Relaxed structures from a DFT study of CH3Cl adsorbed on Si-terminated Mo5Si3(110)

They can include metastable forms and reference structures, such as a clean host or a free molecule. Learned potentials proposed many of the starting structures, and made any amorphous part.

A slab (CClH3Mo30Si24), relaxed in rev-vdW-DF2 with the first 21 atoms held:
59
Lattice="10.0396 0 0 -0.743 10.012 0 0 0 25" pbc="T T F"
Si 9.141 0.834 6
Si 7.344 2.503 6
Si 5.547 4.172 6
Si 3.75 5.84 6
Si 1.953 7.509 6
Si 0.156 9.178 6
Mo 6.842 0.161 7.01
Mo 1.4 1.508 7.01
Mo 3.248 3.498 7.01
Mo 7.846 4.845 7.01
Mo -0.346 6.835 7.01
Mo 4.251 8.183 7.01
Si 4.121 0.834 7.129
Si 0.527 4.172 7.129
Si 6.973 7.509 7.129
Mo 8.93 2.409 8.058
Mo 5.758 2.597 8.058
Mo 5.335 5.746 8.058
Mo 2.164 5.935 8.058
Mo 1.741 9.083 8.058
Mo 8.61 9.272 8.058
Mo 5.007 0.012 9.45
Si 0.777 0.832 9.378
Si 7.465 0.829 9.387
Mo 3.233 1.659 9.41
Mo 1.408 3.354 9.431
Si 3.876 4.17 9.378
Si 7.215 4.173 9.377
Mo -0.356 4.991 9.431
Mo 7.86 6.685 9.409
Si 0.277 7.514 9.377
Si 3.631 7.513 9.387
Mo 6.084 8.334 9.44
Mo 8.939 2.421 10.727
Mo 5.761 2.569 10.738
Mo 5.329 5.768 10.736
Mo 2.153 5.925 10.727
Mo 1.77 9.082 10.738
Mo 8.587 9.277 10.736
Mo 1.402 1.515 11.725
Mo 3.241 3.496 11.725
Mo 7.853 4.853 11.724
Mo -0.353 6.827 11.723
Mo 6.838 0.159 11.834
Si 4.058 0.893 11.78
Si 7.023 7.462 11.759
Mo 4.253 8.187 11.834
Si 0.528 4.171 11.852
Si 5.547 4.173 12.746
Si 0.155 9.177 12.746
Si 9.164 0.857 12.785
Si 7.37 2.537 12.778
Si 3.729 5.816 12.785
Si 1.921 7.481 12.778
Cl 5.028 9.312 14.012
H 6.782 7.735 14.489
C 6.102 8.303 15.135
H 5.417 7.657 15.694
H 6.627 9.025 15.767

A slab (CClH3Mo30Si24), relaxed in rev-vdW-DF2 with the first 21 atoms held:
59
Lattice="10.0396 0 0 -0.743 10.012 0 0 0 25" pbc="T T F"
Si 9.141 0.834 6
Si 7.344 2.503 6
Si 5.547 4.172 6
Si 3.75 5.84 6
Si 1.953 7.509 6
Si 0.156 9.178 6
Mo 6.842 0.161 7.01
Mo 1.4 1.508 7.01
Mo 3.248 3.498 7.01
Mo 7.846 4.845 7.01
Mo -0.346 6.835 7.01
Mo 4.251 8.183 7.01
Si 4.121 0.834 7.129
Si 0.527 4.172 7.129
Si 6.973 7.509 7.129
Mo 8.93 2.409 8.058
Mo 5.758 2.597 8.058
Mo 5.335 5.746 8.058
Mo 2.164 5.935 8.058
Mo 1.741 9.083 8.058
Mo 8.61 9.272 8.058
Mo 5.01 0.009 9.44
Si 0.777 0.829 9.377
Si 7.463 0.831 9.387
Mo 3.234 1.658 9.409
Mo 1.41 3.352 9.431
Si 3.879 4.17 9.377
Si 7.218 4.174 9.378
Mo -0.354 4.99 9.431
Mo 7.861 6.684 9.41
Si 0.277 7.511 9.378
Si 3.629 7.514 9.387
Mo 6.087 8.331 9.45
Mo 8.941 2.419 10.727
Mo 5.765 2.575 10.736
Mo 5.332 5.774 10.738
Mo 2.155 5.923 10.727
Mo 1.764 9.078 10.735
Mo 8.581 9.273 10.738
Mo 1.407 1.516 11.723
Mo 3.241 3.491 11.723
Mo 7.852 4.847 11.725
Mo -0.347 6.829 11.725
Mo 6.841 0.156 11.834
Si 4.071 0.881 11.759
Si 7.035 7.45 11.781
Mo 4.256 8.184 11.834
Si 0.526 4.172 11.852
Si 5.547 4.171 12.746
Si 0.157 9.178 12.746
Si 9.173 0.863 12.778
Si 7.365 2.528 12.785
Si 3.724 5.807 12.778
Si 1.93 7.486 12.785
Cl 5.321 9.044 14.011
H 4.322 0.622 14.486
C 4.987 0.038 15.133
H 5.671 0.667 15.71
H 3.702 9.325 15.748

A slab (CClH3Mo30Si24), relaxed in rev-vdW-DF2 with the first 21 atoms held:
59
Lattice="10.0396 0 0 -0.743 10.012 0 0 0 25" pbc="T T F"
Si 9.141 0.834 6
Si 7.344 2.503 6
Si 5.547 4.172 6
Si 3.75 5.84 6
Si 1.953 7.509 6
Si 0.156 9.178 6
Mo 6.842 0.161 7.01
Mo 1.4 1.508 7.01
Mo 3.248 3.498 7.01
Mo 7.846 4.845 7.01
Mo -0.346 6.835 7.01
Mo 4.251 8.183 7.01
Si 4.121 0.834 7.129
Si 0.527 4.172 7.129
Si 6.973 7.509 7.129
Mo 8.93 2.409 8.058
Mo 5.758 2.597 8.058
Mo 5.335 5.746 8.058
Mo 2.164 5.935 8.058
Mo 1.741 9.083 8.058
Mo 8.61 9.272 8.058
Mo 5.009 0.01 9.41
Si 0.778 0.84 9.387
Si 7.466 0.837 9.378
Mo 3.236 1.656 9.45
Mo 1.416 3.347 9.44
Si 3.868 4.168 9.387
Si 7.222 4.167 9.377
Mo -0.36 4.995 9.409
Mo 7.855 6.689 9.431
Si 0.284 7.507 9.377
Si 3.623 7.511 9.378
Mo 6.092 8.327 9.431
Mo 8.952 2.403 10.736
Mo 5.73 2.598 10.738
Mo 5.347 5.756 10.727
Mo 2.171 5.913 10.735
Mo 1.738 9.111 10.738
Mo 8.6 9.26 10.727
Mo 6.841 0.154 11.725
Mo 7.852 4.853 11.723
Mo -0.354 6.828 11.723
Mo 4.258 8.185 11.726
Si 4.184 0.776 11.781
Mo 1.405 1.51 11.834
Mo 3.247 3.494 11.834
Si 0.476 4.219 11.758
Si 6.972 7.51 11.852
Si 7.345 2.503 12.746
Si 1.952 7.508 12.746
Si 9.118 0.811 12.785
Si 5.578 4.2 12.778
Si 3.771 5.865 12.785
Si 0.13 9.144 12.778
Cl 2.465 2.365 14.012
H 0.769 4.005 14.487
C 1.373 3.357 15.133
H 0.769 2.624 15.677
H 2.051 3.922 15.78

A slab (CClH3Mo30Si24), relaxed in rev-vdW-DF2 with the first 21 atoms held:
59
Lattice="10.0396 0 0 -0.743 10.012 0 0 0 25" pbc="T T F"
Si 9.141 0.834 6
Si 7.344 2.503 6
Si 5.547 4.172 6
Si 3.75 5.84 6
Si 1.953 7.509 6
Si 0.156 9.178 6
Mo 6.842 0.161 7.01
Mo 1.4 1.508 7.01
Mo 3.248 3.498 7.01
Mo 7.846 4.845 7.01
Mo -0.346 6.835 7.01
Mo 4.251 8.183 7.01
Si 4.121 0.834 7.129
Si 0.527 4.172 7.129
Si 6.973 7.509 7.129
Mo 8.93 2.409 8.058
Mo 5.758 2.597 8.058
Mo 5.335 5.746 8.058
Mo 2.164 5.935 8.058
Mo 1.741 9.083 8.058
Mo 8.61 9.272 8.058
Mo 5.006 0.012 9.45
Si 0.777 0.832 9.378
Si 7.465 0.829 9.387
Mo 3.233 1.659 9.41
Mo 1.408 3.354 9.431
Si 3.876 4.17 9.378
Si 7.215 4.173 9.377
Mo -0.356 4.991 9.431
Mo 7.86 6.685 9.409
Si 0.277 7.514 9.377
Si 3.631 7.513 9.387
Mo 6.084 8.334 9.44
Mo 8.939 2.421 10.727
Mo 5.761 2.569 10.738
Mo 5.328 5.768 10.736
Mo 2.153 5.924 10.727
Mo 1.77 9.082 10.738
Mo 8.587 9.277 10.736
Mo 1.401 1.515 11.726
Mo 3.241 3.496 11.725
Mo 7.853 4.853 11.723
Mo -0.353 6.827 11.723
Mo 6.838 0.159 11.834
Si 4.058 0.893 11.781
Si 7.023 7.462 11.758
Mo 4.253 8.187 11.834
Si 0.528 4.171 11.852
Si 5.547 4.173 12.746
Si 0.155 9.177 12.746
Si 9.164 0.857 12.785
Si 7.37 2.536 12.778
Si 3.729 5.815 12.785
Si 1.921 7.481 12.778
Cl 5.028 9.309 14.012
H 6.767 7.714 14.485
C 6.1 8.295 15.133
H 5.413 7.663 15.702
H 6.639 9.016 15.755

A slab (CClH3Mo30Si24), relaxed in rev-vdW-DF2 with the first 21 atoms held:
59
Lattice="10.0396 0 0 -0.743 10.012 0 0 0 25" pbc="T T F"
Si 9.141 0.834 6
Si 7.344 2.503 6
Si 5.547 4.172 6
Si 3.75 5.84 6
Si 1.953 7.509 6
Si 0.156 9.178 6
Mo 6.842 0.161 7.01
Mo 1.4 1.508 7.01
Mo 3.248 3.498 7.01
Mo 7.846 4.845 7.01
Mo -0.346 6.835 7.01
Mo 4.251 8.183 7.01
Si 4.121 0.834 7.129
Si 0.527 4.172 7.129
Si 6.973 7.509 7.129
Mo 8.93 2.409 8.058
Mo 5.758 2.597 8.058
Mo 5.335 5.746 8.058
Mo 2.164 5.935 8.058
Mo 1.741 9.083 8.058
Mo 8.61 9.272 8.058
Mo 5.01 0.009 9.44
Si 0.777 0.83 9.377
Si 7.463 0.831 9.387
Mo 3.234 1.658 9.409
Mo 1.41 3.352 9.431
Si 3.879 4.17 9.377
Si 7.218 4.174 9.378
Mo -0.354 4.99 9.431
Mo 7.861 6.684 9.41
Si 0.277 7.511 9.378
Si 3.629 7.514 9.387
Mo 6.087 8.331 9.45
Mo 8.941 2.419 10.727
Mo 5.765 2.575 10.736
Mo 5.332 5.774 10.738
Mo 2.155 5.923 10.727
Mo 1.764 9.078 10.736
Mo 8.581 9.273 10.738
Mo 1.407 1.516 11.723
Mo 3.241 3.491 11.723
Mo 7.852 4.847 11.725
Mo -0.347 6.829 11.725
Mo 6.841 0.156 11.834
Si 4.071 0.881 11.759
Si 7.035 7.45 11.78
Mo 4.256 8.184 11.834
Si 0.526 4.172 11.852
Si 5.547 4.171 12.746
Si 0.156 9.178 12.746
Si 9.173 0.863 12.778
Si 7.365 2.528 12.785
Si 3.724 5.807 12.778
Si 1.93 7.487 12.785
Cl 5.324 9.045 14.012
H 4.32 0.619 14.489
C 4.994 0.043 15.135
H 5.681 0.682 15.699
H 3.72 9.334 15.761
